Relaxed point defects in Ca2TiO4 (I4/mmm)

Each is one defect in a periodic cell, named by the atoms that it adds and removes. Nearby atoms may have rearranged, and its site needn't be the most stable one. Unless it was free, the lattice is the bulk crystal's, which may come from another functional.

One O vacancy (Ca18O35Ti9, net moment 0.5 μB), relaxed in r2SCAN:
62
Lattice="-5.7262 -5.7262 -5.9434 -5.7262 5.7262 -5.9434 5.7262 5.7262 -5.9434" pbc="T T T"
O -3.992 3.992 -13.916
Ca -1.933 1.933 -13.628
Ca -5.726 2.122 -13.636
Ca -2.122 5.726 -13.636
O -7.631 1.915 -11.997
O -3.821 1.915 -11.997
O -1.915 3.821 -11.997
O -1.915 7.631 -11.997
O -5.726 3.831 -11.752
Ti -3.824 3.824 -11.832
O -3.831 5.726 -11.752
O -9.603 0 -11.474
O -1.85 0 -11.474
O 0 1.85 -11.474
O 0 9.603 -11.474
Ca -2.021 2.021 -10.216
Ca -5.726 1.841 -10.109
Ca -1.841 5.726 -10.109
O -7.334 0 -9.947
O -4.119 0 -9.947
O -3.701 3.701 -9.915
O 0 4.119 -9.947
O 0 7.334 -9.947
O -1.734 -1.734 -7.973
O -1.734 1.734 -7.973
O 1.734 1.734 -7.973
O -5.726 -2.39 -7.898
O -5.726 2.39 -7.898
O -2.39 5.726 -7.898
O 2.39 5.726 -7.898
Ca -3.793 -3.793 -7.685
Ca -3.605 0 -7.692
Ca 0 3.605 -7.692
Ca -3.793 3.793 -7.685
Ca 3.793 3.793 -7.685
Ca 0 0 -7.513
O -5.726 0 -6.387
O 0 5.726 -6.387
O -3.812 -1.905 -6.054
O -3.812 1.905 -6.054
O -1.905 3.812 -6.054
O 1.905 3.812 -6.054
Ti -5.726 -1.892 -6.03
Ti -5.726 1.892 -6.03
Ti -1.892 5.726 -6.03
Ti 1.892 5.726 -6.03
Ti -1.903 -1.903 -5.889
Ti -1.903 1.903 -5.889
Ti 1.903 1.903 -5.889
O -1.896 0 -5.808
O 0 1.896 -5.808
Ca -3.705 -3.705 -4.272
Ca -3.705 3.705 -4.272
Ca 3.705 3.705 -4.272
Ca -3.885 0 -4.165
Ca 0 0 -4.219
Ca 0 3.885 -4.165
O -2.025 -2.025 -3.971
O -2.025 2.025 -3.971
O 2.025 2.025 -3.971
O 0 0 -1.887
Ti 0 0 -0.069
